Relaxed surfaces of BaAu4Bi12 (Im-3)

Miller indices refer to the conventional cell with roughly a = 10.3 Å. A slab's termination, or an adsorbate's site, needn't be the most stable one. Unless it was free, the lattice is the bulk crystal's, which may come from another functional.

A (100) slab (8 Au, 2 Ba and 24 Bi atoms), relaxed in RPBE with the first 12 atoms held:
34
Lattice="10.4128 0 0 0 10.4128 0 0 0 26.2128" pbc="T T F"
Bi 0 1.631 12.108
Bi 1.605 5.206 12.134
Bi 8.808 5.206 12.134
Bi 0 8.782 12.108
Au 2.603 2.603 13.106
Au 7.81 2.603 13.106
Au 2.603 7.81 13.106
Au 7.81 7.81 13.106
Bi 3.601 0 14.078
Bi 6.811 0 14.078
Bi 5.206 3.575 14.105
Bi 5.206 6.838 14.105
Bi 0.009 1.569 9.025
Bi 8.891 4.679 8.974
Bi 1.522 5.734 8.974
Bi 10.404 8.844 9.025
Au 2.552 3.156 9.154
Au 7.861 7.257 9.154
Bi 7.256 1.743 10.395
Bi 3.156 8.67 10.395
Ba 5.206 5.206 10.546
Bi 3.928 1.367 10.761
Bi 6.485 9.046 10.761
Bi 9.134 3.839 15.452
Bi 1.279 6.573 15.452
Ba 0 0 15.666
Bi 2.05 3.464 15.817
Bi 8.363 6.949 15.817
Au 7.759 2.05 17.059
Au 2.654 8.362 17.059
Bi 3.684 0.528 17.239
Bi 5.215 3.637 17.188
Bi 5.197 6.775 17.188
Bi 6.729 9.885 17.239

A (100) slab with H added as an adsorbate (8 Au, 2 Ba, 24 Bi and 1 H atoms), relaxed in RPBE with the first 23 atoms held:
35
Lattice="10.4128 0 0 0 10.4128 0 0 0 26.2128" pbc="T T F"
Bi 8.891 4.679 7.724
Bi 1.522 5.734 7.724
Bi 0.009 1.569 7.775
Bi 10.404 8.844 7.775
Au 2.552 3.156 7.904
Au 7.861 7.257 7.904
Bi 7.256 1.743 9.145
Bi 3.156 8.67 9.145
Ba 5.206 5.206 9.296
Bi 3.928 1.367 9.511
Bi 6.485 9.046 9.511
Bi 0 1.631 10.858
Bi 1.605 5.206 10.884
Bi 8.808 5.206 10.884
Bi 0 8.782 10.858
Au 2.603 2.603 11.856
Au 7.81 2.603 11.856
Au 2.603 7.81 11.856
Au 7.81 7.81 11.856
Bi 3.601 0 12.828
Bi 6.811 0 12.828
Bi 5.206 3.575 12.855
Bi 5.206 6.838 12.855
Bi 9.132 3.806 14.222
Bi 1.344 6.663 14.234
Ba 10.401 0.015 14.338
Bi 1.975 3.544 14.512
Bi 8.368 6.931 14.561
Au 7.76 1.972 15.768
Bi 5.2 3.452 15.949
Bi 5.365 6.619 15.935
Bi 6.45 9.937 15.975
Bi 3.428 0.616 16.07
Au 2.712 8.105 16.142
H 3.263 9.104 17.36

A (310) slab (12 Au, 3 Ba and 36 Bi atoms), relaxed in RPBE with the first 19 atoms held:
51
Lattice="10.4128 0 0 -5.2064 16.4641 0 0 0 25.6784" pbc="T T F"
Au 2.603 0 11.193
Au 7.81 0 11.193
Bi 5.206 6.194 12.233
Bi -1.605 11.624 12.323
Bi 1.605 11.624 12.323
Bi 0 0.64 12.431
Bi -1.631 7.724 12.715
Bi 1.631 7.724 12.715
Au 2.603 4.939 12.839
Au 7.81 4.939 12.839
Ba 5.206 13.171 12.839
Bi 3.575 2.154 12.963
Bi 6.838 2.154 12.963
Bi 5.206 9.239 13.248
Bi 0 3.685 13.446
Bi -1.605 14.719 13.355
Bi 1.605 14.719 13.355
Au -2.603 9.878 14.486
Au 2.603 9.878 14.486
Bi 0.042 12.632 8.924
Bi 1.497 1.624 9.047
Au 3.236 6.312 9.037
Bi 8.751 1.804 9.126
Bi 5.883 7.145 9.229
Bi 3.639 14.309 9.378
Bi -3.675 14.367 9.361
Bi 1.639 8.825 9.718
Au 2.732 11.58 9.673
Au -2.668 11.681 9.652
Ba 4.932 3.335 9.815
Bi -1.555 8.938 9.775
Bi 8.499 4.867 10.05
Bi 5.263 10.257 10.124
Bi 1.346 4.589 10.195
Bi 0.011 15.406 10.269
Bi 0.011 10.937 15.41
Bi 6.553 5.289 15.484
Bi 3.293 5.012 15.628
Bi 5.263 16.085 15.554
Bi 3.651 0.94 15.904
Ba -0.274 6.543 15.863
Bi 6.846 1.054 15.96
Au -2.668 14.661 16.026
Au 2.732 14.763 16.005
Bi -3.675 11.976 16.317
Bi 3.639 12.033 16.3
Bi 0.676 2.733 16.45
Au 8.442 3.567 16.641
Bi 3.545 8.074 16.553
Bi 6.703 8.255 16.631
Bi 0.042 13.711 16.754

A (310) slab (12 Au, 3 Ba and 36 Bi atoms), relaxed in RPBE with the first 33 atoms held:
51
Lattice="10.4128 0 0 -5.2064 16.4641 0 0 0 25.6784" pbc="T T F"
Bi 0.042 12.632 7.674
Bi 1.497 1.624 7.797
Au 3.236 6.312 7.787
Bi 8.751 1.804 7.876
Bi 5.883 7.145 7.979
Bi 3.639 14.309 8.128
Bi -3.675 14.367 8.111
Au 2.732 11.58 8.423
Au -2.668 11.681 8.402
Bi 1.639 8.825 8.468
Bi -1.555 8.938 8.525
Ba 4.932 3.335 8.565
Bi 8.499 4.867 8.8
Bi 1.346 4.589 8.945
Bi 5.263 10.257 8.874
Bi 0.011 15.406 9.019
Au 2.603 0 9.943
Au 7.81 0 9.943
Bi 5.206 6.194 10.983
Bi -1.605 11.624 11.073
Bi 1.605 11.624 11.073
Bi 0 0.64 11.181
Bi -1.631 7.724 11.465
Bi 1.631 7.724 11.465
Au 2.603 4.939 11.589
Au 7.81 4.939 11.589
Ba 5.206 13.171 11.589
Bi 3.575 2.154 11.713
Bi 6.838 2.154 11.713
Bi 5.206 9.239 11.998
Bi -1.605 14.719 12.105
Bi 1.605 14.719 12.105
Bi 0 3.685 12.196
Au -2.652 9.93 13.257
Au 2.665 9.95 13.26
Bi 0.015 10.938 14.142
Bi 6.547 5.312 14.229
Bi 5.263 16.104 14.31
Bi 3.289 5.028 14.377
Ba -0.28 6.548 14.617
Bi 3.649 0.983 14.665
Bi 6.839 1.075 14.713
Au -2.656 14.705 14.779
Au 2.725 14.794 14.759
Bi -3.665 12.029 15.099
Bi 3.656 12.084 15.09
Bi 0.667 2.75 15.206
Bi 3.548 8.098 15.306
Au 8.433 3.588 15.392
Bi 6.701 8.268 15.391
Bi 0.042 13.71 15.493

A (310) slab with H added as an adsorbate (12 Au, 3 Ba, 36 Bi and 1 H atoms), relaxed in RPBE with the first 33 atoms held:
52
Lattice="10.4128 0 0 -5.2064 16.4641 0 0 0 25.6784" pbc="T T F"
Bi 0.042 12.632 7.674
Bi 1.497 1.624 7.797
Au 3.236 6.312 7.787
Bi 8.751 1.804 7.876
Bi 5.883 7.145 7.979
Bi 3.639 14.309 8.128
Bi -3.675 14.367 8.111
Au 2.732 11.58 8.423
Au -2.668 11.681 8.402
Bi 1.639 8.825 8.468
Bi -1.555 8.938 8.525
Ba 4.932 3.335 8.565
Bi 8.499 4.867 8.8
Bi 1.346 4.589 8.945
Bi 5.263 10.257 8.874
Bi 0.011 15.406 9.019
Au 2.603 0 9.943
Au 7.81 0 9.943
Bi 5.206 6.194 10.983
Bi -1.605 11.624 11.073
Bi 1.605 11.624 11.073
Bi 0 0.64 11.181
Bi -1.631 7.724 11.465
Bi 1.631 7.724 11.465
Au 2.603 4.939 11.589
Au 7.81 4.939 11.589
Ba 5.206 13.171 11.589
Bi 3.575 2.154 11.713
Bi 6.838 2.154 11.713
Bi 5.206 9.239 11.998
Bi -1.605 14.719 12.105
Bi 1.605 14.719 12.105
Bi 0 3.685 12.196
Au -2.647 9.942 13.252
Au 2.665 9.953 13.26
Bi 6.491 5.276 14.208
Bi 0.023 10.943 14.167
Bi 5.313 16.026 14.275
Bi 3.267 5.035 14.362
Ba -0.303 6.54 14.643
Bi 3.566 1.088 14.683
Bi 6.899 1.261 14.751
Au -2.532 14.717 14.824
Au 2.699 14.897 14.78
Bi 3.647 12.137 15.03
Bi -3.651 12.042 15.076
Bi 0.611 2.582 15.177
Bi 3.567 8.127 15.29
Bi 6.712 8.269 15.366
Bi 0.096 13.657 15.603
Au 8.321 3.568 15.68
H -1.362 4.853 16.474

A (310) slab with H added as an adsorbate (12 Au, 3 Ba, 36 Bi and 1 H atoms), relaxed in RPBE with the first 33 atoms held:
52
Lattice="10.4128 0 0 -5.2064 16.4641 0 0 0 25.6784" pbc="T T F"
Bi 0.042 12.632 7.674
Bi 1.497 1.624 7.797
Au 3.236 6.312 7.787
Bi 8.751 1.804 7.876
Bi 5.883 7.145 7.979
Bi 3.639 14.309 8.128
Bi -3.675 14.367 8.111
Au 2.732 11.58 8.423
Au -2.668 11.681 8.402
Bi 1.639 8.825 8.468
Bi -1.555 8.938 8.525
Ba 4.932 3.335 8.565
Bi 8.499 4.867 8.8
Bi 1.346 4.589 8.945
Bi 5.263 10.257 8.874
Bi 0.011 15.406 9.019
Au 2.603 0 9.943
Au 7.81 0 9.943
Bi 5.206 6.194 10.983
Bi -1.605 11.624 11.073
Bi 1.605 11.624 11.073
Bi 0 0.64 11.181
Bi -1.631 7.724 11.465
Bi 1.631 7.724 11.465
Au 2.603 4.939 11.589
Au 7.81 4.939 11.589
Ba 5.206 13.171 11.589
Bi 3.575 2.154 11.713
Bi 6.838 2.154 11.713
Bi 5.206 9.239 11.998
Bi -1.605 14.719 12.105
Bi 1.605 14.719 12.105
Bi 0 3.685 12.196
Au -2.667 9.928 13.224
Au 2.669 9.966 13.229
Bi 6.555 5.293 14.23
Bi 0 10.702 14.217
Bi 5.26 16.157 14.303
Bi 3.287 5.023 14.37
Ba -0.264 6.552 14.632
Bi 3.651 0.976 14.651
Bi 6.864 1.027 14.686
Au -2.707 14.705 14.793
Au 2.776 14.744 14.761
Bi -3.673 12.013 15.056
Bi 3.639 12.035 15.116
Bi 0.689 2.775 15.23
Bi 3.518 8.112 15.285
Au 8.43 3.566 15.394
Bi 6.686 8.257 15.357
Bi 0.006 13.627 15.473
H -0.058 13.116 17.247

A (310) slab with H added as an adsorbate (12 Au, 3 Ba, 36 Bi and 1 H atoms), relaxed in RPBE with the first 33 atoms held:
52
Lattice="10.4128 0 0 -5.2064 16.4641 0 0 0 25.6784" pbc="T T F"
Bi 0.042 12.632 7.674
Bi 1.497 1.624 7.797
Au 3.236 6.312 7.787
Bi 8.751 1.804 7.876
Bi 5.883 7.145 7.979
Bi 3.639 14.309 8.128
Bi -3.675 14.367 8.111
Au 2.732 11.58 8.423
Au -2.668 11.681 8.402
Bi 1.639 8.825 8.468
Bi -1.555 8.938 8.525
Ba 4.932 3.335 8.565
Bi 8.499 4.867 8.8
Bi 1.346 4.589 8.945
Bi 5.263 10.257 8.874
Bi 0.011 15.406 9.019
Au 2.603 0 9.943
Au 7.81 0 9.943
Bi 5.206 6.194 10.983
Bi -1.605 11.624 11.073
Bi 1.605 11.624 11.073
Bi 0 0.64 11.181
Bi -1.631 7.724 11.465
Bi 1.631 7.724 11.465
Au 2.603 4.939 11.589
Au 7.81 4.939 11.589
Ba 5.206 13.171 11.589
Bi 3.575 2.154 11.713
Bi 6.838 2.154 11.713
Bi 5.206 9.239 11.998
Bi -1.605 14.719 12.105
Bi 1.605 14.719 12.105
Bi 0 3.685 12.196
Au -2.61 9.941 13.215
Au 2.638 9.933 13.262
Bi 6.53 5.424 14.23
Bi 0.025 10.964 14.15
Bi 5.249 16.095 14.297
Bi 3.283 4.942 14.373
Bi 3.617 1.005 14.662
Bi 6.824 1.042 14.697
Ba -0.279 6.583 14.729
Au -2.66 14.715 14.773
Au 2.717 14.76 14.755
Bi -3.666 12.026 15.03
Bi 3.653 12.058 15.08
Bi 0.595 2.719 15.233
Au 8.341 3.544 15.319
Bi 3.307 7.988 15.329
Bi 6.935 8.293 15.399
Bi 0.032 13.716 15.533
H 1.581 7.788 16.195

A (100) slab with O added as an adsorbate (8 Au, 2 Ba, 24 Bi and 1 O atoms), relaxed in RPBE with the first 23 atoms held:
35
Lattice="10.4128 0 0 0 10.4128 0 0 0 26.2128" pbc="T T F"
Bi 8.891 4.679 7.724
Bi 1.522 5.734 7.724
Bi 0.009 1.569 7.775
Bi 10.404 8.844 7.775
Au 2.552 3.156 7.904
Au 7.861 7.257 7.904
Bi 7.256 1.743 9.145
Bi 3.156 8.67 9.145
Ba 5.206 5.206 9.296
Bi 3.928 1.367 9.511
Bi 6.485 9.046 9.511
Bi 0 1.631 10.858
Bi 1.605 5.206 10.884
Bi 8.808 5.206 10.884
Bi 0 8.782 10.858
Au 2.603 2.603 11.856
Au 7.81 2.603 11.856
Au 2.603 7.81 11.856
Au 7.81 7.81 11.856
Bi 3.601 0 12.828
Bi 6.811 0 12.828
Bi 5.206 3.575 12.855
Bi 5.206 6.838 12.855
Bi 1.248 6.275 14.171
Bi 8.521 6.635 14.443
Ba 10.31 10.099 14.537
Bi 2.108 2.956 14.711
Bi 8.427 3.048 14.658
O 0.057 2.095 14.938
Au 2.899 8.331 15.051
Au 6.756 0.694 15.689
Bi 5.363 3.377 15.93
Bi 5.176 6.814 15.991
Bi 3.748 0.429 16.099
Bi 7.571 8.6 16.727

A (100) slab with CO added as an adsorbate (8 Au, 2 Ba, 24 Bi, 1 C and 1 O atoms), relaxed in RPBE with the first 23 atoms held:
36
Lattice="10.4128 0 0 0 10.4128 0 0 0 26.2128" pbc="T T F"
Bi 8.891 4.679 7.724
Bi 1.522 5.734 7.724
Bi 0.009 1.569 7.775
Bi 10.404 8.844 7.775
Au 2.552 3.156 7.904
Au 7.861 7.257 7.904
Bi 7.256 1.743 9.145
Bi 3.156 8.67 9.145
Ba 5.206 5.206 9.296
Bi 3.928 1.367 9.511
Bi 6.485 9.046 9.511
Bi 0 1.631 10.858
Bi 1.605 5.206 10.884
Bi 8.808 5.206 10.884
Bi 0 8.782 10.858
Au 2.603 2.603 11.856
Au 7.81 2.603 11.856
Au 2.603 7.81 11.856
Au 7.81 7.81 11.856
Bi 3.601 0 12.828
Bi 6.811 0 12.828
Bi 5.206 3.575 12.855
Bi 5.206 6.838 12.855
Ba 10.406 0.241 14.446
Bi 1.667 3.731 14.393
Bi 8.868 3.76 14.358
Bi 1.903 7.3 14.645
Bi 8.327 7.33 14.686
Au 3.363 9.723 15.676
Bi 4.965 7.116 15.9
Bi 6.612 10.004 15.897
Bi 5.334 3.563 15.956
Au 7.926 2.301 16.582
Bi 2.807 1.904 16.661
C 8.514 1.841 18.443
O 8.911 1.441 19.452

A (100) slab (8 Au, 2 Ba and 24 Bi atoms), relaxed in RPBE with the first 23 atoms held:
34
Lattice="10.4128 0 0 0 10.4128 0 0 0 26.2128" pbc="T T F"
Bi 8.891 4.679 7.724
Bi 1.522 5.734 7.724
Bi 0.009 1.569 7.775
Bi 10.404 8.844 7.775
Au 2.552 3.156 7.904
Au 7.861 7.257 7.904
Bi 7.256 1.743 9.145
Bi 3.156 8.67 9.145
Ba 5.206 5.206 9.296
Bi 3.928 1.367 9.511
Bi 6.485 9.046 9.511
Bi 0 1.631 10.858
Bi 1.605 5.206 10.884
Bi 8.808 5.206 10.884
Bi 0 8.782 10.858
Au 2.603 2.603 11.856
Au 7.81 2.603 11.856
Au 2.603 7.81 11.856
Au 7.81 7.81 11.856
Bi 3.601 0 12.828
Bi 6.811 0 12.828
Bi 5.206 3.575 12.855
Bi 5.206 6.838 12.855
Bi 8.973 3.911 14.262
Ba 10.381 0.279 14.427
Bi 1.74 3.734 14.404
Bi 1.768 7.269 14.59
Bi 8.403 7.294 14.629
Au 3.241 9.691 15.675
Au 7.644 1.982 15.774
Bi 4.689 6.992 15.879
Bi 6.607 9.788 15.921
Bi 5.181 3.541 15.977
Bi 2.692 1.848 16.71

A (310) slab with O added as an adsorbate (12 Au, 3 Ba, 36 Bi and 1 O atoms), relaxed in RPBE with the first 33 atoms held:
52
Lattice="10.4128 0 0 -5.2064 16.4641 0 0 0 25.6784" pbc="T T F"
Bi 0.042 12.632 7.674
Bi 1.497 1.624 7.797
Au 3.236 6.312 7.787
Bi 8.751 1.804 7.876
Bi 5.883 7.145 7.979
Bi 3.639 14.309 8.128
Bi -3.675 14.367 8.111
Au 2.732 11.58 8.423
Au -2.668 11.681 8.402
Bi 1.639 8.825 8.468
Bi -1.555 8.938 8.525
Ba 4.932 3.335 8.565
Bi 8.499 4.867 8.8
Bi 1.346 4.589 8.945
Bi 5.263 10.257 8.874
Bi 0.011 15.406 9.019
Au 2.603 0 9.943
Au 7.81 0 9.943
Bi 5.206 6.194 10.983
Bi -1.605 11.624 11.073
Bi 1.605 11.624 11.073
Bi 0 0.64 11.181
Bi -1.631 7.724 11.465
Bi 1.631 7.724 11.465
Au 2.603 4.939 11.589
Au 7.81 4.939 11.589
Ba 5.206 13.171 11.589
Bi 3.575 2.154 11.713
Bi 6.838 2.154 11.713
Bi 5.206 9.239 11.998
Bi -1.605 14.719 12.105
Bi 1.605 14.719 12.105
Bi 0 3.685 12.196
Au 2.672 10.007 13.247
Au -2.657 9.935 13.267
Bi 0.011 10.971 14.149
Bi 6.497 5.341 14.207
Bi 5.29 16.101 14.29
Bi 3.279 4.667 14.367
Bi 3.717 1.058 14.679
Bi 6.898 1.129 14.73
Ba 0.044 6.645 14.694
Au -2.594 14.782 14.797
Au 2.71 14.856 14.766
Bi 3.732 12.178 15.036
Bi -3.584 12.1 15.078
O 2.482 6.636 15.212
Bi 0.608 2.702 15.253
Au 8.431 3.687 15.346
Bi 6.621 8.249 15.341
Bi 3.481 8.585 15.583
Bi 0.06 13.721 15.56

A (310) slab with O added as an adsorbate (12 Au, 3 Ba, 36 Bi and 1 O atoms), relaxed in RPBE with the first 33 atoms held:
52
Lattice="10.4128 0 0 -5.2064 16.4641 0 0 0 25.6784" pbc="T T F"
Bi 0.042 12.632 7.674
Bi 1.497 1.624 7.797
Au 3.236 6.312 7.787
Bi 8.751 1.804 7.876
Bi 5.883 7.145 7.979
Bi 3.639 14.309 8.128
Bi -3.675 14.367 8.111
Au 2.732 11.58 8.423
Au -2.668 11.681 8.402
Bi 1.639 8.825 8.468
Bi -1.555 8.938 8.525
Ba 4.932 3.335 8.565
Bi 8.499 4.867 8.8
Bi 1.346 4.589 8.945
Bi 5.263 10.257 8.874
Bi 0.011 15.406 9.019
Au 2.603 0 9.943
Au 7.81 0 9.943
Bi 5.206 6.194 10.983
Bi -1.605 11.624 11.073
Bi 1.605 11.624 11.073
Bi 0 0.64 11.181
Bi -1.631 7.724 11.465
Bi 1.631 7.724 11.465
Au 2.603 4.939 11.589
Au 7.81 4.939 11.589
Ba 5.206 13.171 11.589
Bi 3.575 2.154 11.713
Bi 6.838 2.154 11.713
Bi 5.206 9.239 11.998
Bi -1.605 14.719 12.105
Bi 1.605 14.719 12.105
Bi 0 3.685 12.196
Au -2.648 9.944 13.28
Au 2.663 9.946 13.267
Bi 0.019 10.991 14.148
Bi 6.997 4.907 14.35
Bi 3.533 5.032 14.311
Bi 0.049 0.144 14.395
Bi 3.59 1.022 14.626
Au 2.942 14.877 14.646
Bi 6.951 1.138 14.702
Au -2.819 14.789 14.696
Au 9.319 2.996 14.876
Ba -0.077 6.998 14.999
Bi -3.682 12.089 15.039
Bi 3.651 12.108 15.04
Bi 6.729 8.048 15.23
Bi 0.103 13.867 15.23
Bi 3.661 8.088 15.281
Bi 1.235 3.852 16.273
O 0.575 5.744 16.813

A (310) slab with CO added as an adsorbate (12 Au, 3 Ba, 36 Bi, 1 C and 1 O atoms), relaxed in RPBE with the first 33 atoms held:
53
Lattice="10.4128 0 0 -5.2064 16.4641 0 0 0 25.6784" pbc="T T F"
Bi 0.042 12.632 7.674
Bi 1.497 1.624 7.797
Au 3.236 6.312 7.787
Bi 8.751 1.804 7.876
Bi 5.883 7.145 7.979
Bi 3.639 14.309 8.128
Bi -3.675 14.367 8.111
Au 2.732 11.58 8.423
Au -2.668 11.681 8.402
Bi 1.639 8.825 8.468
Bi -1.555 8.938 8.525
Ba 4.932 3.335 8.565
Bi 8.499 4.867 8.8
Bi 1.346 4.589 8.945
Bi 5.263 10.257 8.874
Bi 0.011 15.406 9.019
Au 2.603 0 9.943
Au 7.81 0 9.943
Bi 5.206 6.194 10.983
Bi -1.605 11.624 11.073
Bi 1.605 11.624 11.073
Bi 0 0.64 11.181
Bi -1.631 7.724 11.465
Bi 1.631 7.724 11.465
Au 2.603 4.939 11.589
Au 7.81 4.939 11.589
Ba 5.206 13.171 11.589
Bi 3.575 2.154 11.713
Bi 6.838 2.154 11.713
Bi 5.206 9.239 11.998
Bi -1.605 14.719 12.105
Bi 1.605 14.719 12.105
Bi 0 3.685 12.196
Au -2.644 9.937 13.249
Au 2.666 9.97 13.261
Bi 6.559 5.337 14.234
Bi 0.022 10.961 14.159
Bi 5.267 16.116 14.302
Bi 3.298 5.007 14.366
Ba -0.252 6.603 14.648
Bi 3.633 1.045 14.677
Bi 6.845 1.082 14.71
Au -2.627 14.747 14.78
Au 2.724 14.797 14.754
Bi -3.648 12.061 15.051
Bi 3.664 12.093 15.093
Bi 0.635 2.745 15.223
Bi 3.548 8.108 15.279
Au 8.397 3.573 15.399
Bi 6.705 8.305 15.39
Bi 0.051 13.725 15.553
C -0.129 8.103 17.402
O -0.112 8.641 18.407

A (310) slab (12 Au, 3 Ba and 36 Bi atoms), relaxed in RPBE with the first 33 atoms held:
51
Lattice="10.4128 0 0 -5.2064 16.4641 0 0 0 25.6784" pbc="T T F"
Bi 0.042 12.632 7.674
Bi 1.497 1.624 7.797
Au 3.236 6.312 7.787
Bi 8.751 1.804 7.876
Bi 5.883 7.145 7.979
Bi 3.639 14.309 8.128
Bi -3.675 14.367 8.111
Au 2.732 11.58 8.423
Au -2.668 11.681 8.402
Bi 1.639 8.825 8.468
Bi -1.555 8.938 8.525
Ba 4.932 3.335 8.565
Bi 8.499 4.867 8.8
Bi 1.346 4.589 8.945
Bi 5.263 10.257 8.874
Bi 0.011 15.406 9.019
Au 2.603 0 9.943
Au 7.81 0 9.943
Bi 5.206 6.194 10.983
Bi -1.605 11.624 11.073
Bi 1.605 11.624 11.073
Bi 0 0.64 11.181
Bi -1.631 7.724 11.465
Bi 1.631 7.724 11.465
Au 2.603 4.939 11.589
Au 7.81 4.939 11.589
Ba 5.206 13.171 11.589
Bi 3.575 2.154 11.713
Bi 6.838 2.154 11.713
Bi 5.206 9.239 11.998
Bi -1.605 14.719 12.105
Bi 1.605 14.719 12.105
Bi 0 3.685 12.196
Au -2.643 9.933 13.246
Au 2.668 9.967 13.264
Bi 6.567 5.324 14.238
Bi 0.023 10.964 14.15
Bi 5.269 16.121 14.304
Bi 3.3 5.019 14.369
Ba -0.24 6.547 14.617
Bi 3.639 1.042 14.678
Bi 6.852 1.083 14.711
Au -2.627 14.75 14.781
Au 2.728 14.799 14.753
Bi -3.644 12.062 15.042
Bi 3.67 12.095 15.084
Bi 0.66 2.746 15.229
Bi 3.564 8.112 15.285
Au 8.417 3.57 15.407
Bi 6.726 8.29 15.386
Bi 0.052 13.725 15.545

A (100) slab (8 Au, 2 Ba and 24 Bi atoms), relaxed in RPBE with the first 19 atoms held:
34
Lattice="10.4128 0 0 0 10.4128 0 0 0 26.2128" pbc="T T F"
Bi 8.891 4.679 7.724
Bi 1.522 5.734 7.724
Bi 0.009 1.569 7.775
Bi 10.404 8.844 7.775
Au 2.552 3.156 7.904
Au 7.861 7.257 7.904
Bi 7.256 1.743 9.145
Bi 3.156 8.67 9.145
Ba 5.206 5.206 9.296
Bi 3.928 1.367 9.511
Bi 6.485 9.046 9.511
Bi 0 1.631 10.858
Bi 1.605 5.206 10.884
Bi 8.808 5.206 10.884
Bi 0 8.782 10.858
Au 2.603 2.603 11.856
Au 7.81 2.603 11.856
Au 2.603 7.81 11.856
Au 7.81 7.81 11.856
Bi 5.247 3.548 12.894
Bi 5.166 6.865 12.894
Bi 3.61 0.04 13.033
Bi 6.803 10.372 13.033
Bi 9.137 3.841 14.198
Bi 1.276 6.571 14.198
Ba 0 0 14.461
Bi 2.055 3.459 14.569
Bi 8.358 6.954 14.569
Au 7.743 2.044 15.786
Au 2.669 8.369 15.786
Bi 5.217 3.643 15.975
Bi 5.196 6.769 15.975
Bi 3.675 0.523 16.164
Bi 6.738 9.89 16.164

A (100) slab with H added as an adsorbate (8 Au, 2 Ba, 24 Bi and 1 H atoms), relaxed in RPBE with the first 19 atoms held:
35
Lattice="10.4128 0 0 0 10.4128 0 0 0 26.2128" pbc="T T F"
Bi 8.891 4.679 7.724
Bi 1.522 5.734 7.724
Bi 0.009 1.569 7.775
Bi 10.404 8.844 7.775
Au 2.552 3.156 7.904
Au 7.861 7.257 7.904
Bi 7.256 1.743 9.145
Bi 3.156 8.67 9.145
Ba 5.206 5.206 9.296
Bi 3.928 1.367 9.511
Bi 6.485 9.046 9.511
Bi 0 1.631 10.858
Bi 1.605 5.206 10.884
Bi 8.808 5.206 10.884
Bi 0 8.782 10.858
Au 2.603 2.603 11.856
Au 7.81 2.603 11.856
Au 2.603 7.81 11.856
Au 7.81 7.81 11.856
Bi 5.246 3.519 12.887
Bi 5.174 6.833 12.905
Bi 3.512 0.009 13.034
Bi 6.704 10.362 13.005
Bi 9.116 3.794 14.232
Bi 1.321 6.653 14.229
Ba 10.321 0.01 14.374
Bi 1.957 3.53 14.508
Bi 8.347 6.919 14.564
Au 7.722 1.976 15.787
Bi 5.173 3.454 15.985
Bi 5.35 6.612 15.979
Au 2.698 8.092 16.135
Bi 6.402 9.958 16.13
Bi 3.353 0.628 16.212
H 3.216 9.055 17.392

A (100) slab with CO added as an adsorbate (8 Au, 2 Ba, 24 Bi, 1 C and 1 O atoms), relaxed in RPBE with the first 19 atoms held:
36
Lattice="10.4128 0 0 0 10.4128 0 0 0 26.2128" pbc="T T F"
Bi 8.891 4.679 7.724
Bi 1.522 5.734 7.724
Bi 0.009 1.569 7.775
Bi 10.404 8.844 7.775
Au 2.552 3.156 7.904
Au 7.861 7.257 7.904
Bi 7.256 1.743 9.145
Bi 3.156 8.67 9.145
Ba 5.206 5.206 9.296
Bi 3.928 1.367 9.511
Bi 6.485 9.046 9.511
Bi 0 1.631 10.858
Bi 1.605 5.206 10.884
Bi 8.808 5.206 10.884
Bi 0 8.782 10.858
Au 2.603 2.603 11.856
Au 7.81 2.603 11.856
Au 2.603 7.81 11.856
Au 7.81 7.81 11.856
Bi 6.594 0.014 12.757
Bi 5.212 3.457 12.927
Bi 5.252 6.755 12.906
Bi 3.372 0.024 13.061
Bi 9.028 6.617 14.275
Bi 8.769 3.464 14.436
Bi 1.558 3.595 14.363
Bi 1.881 6.919 14.498
Ba 9.989 10.255 14.504
Au 6.732 10.041 15.694
Bi 5.69 2.298 15.834
Bi 5.235 6.235 15.971
Au 3.992 8.736 15.955
Bi 2.933 0.92 16.114
Bi 7.77 7.735 16.876
C 9.82 0.865 17.383
O 9.711 1.269 18.447
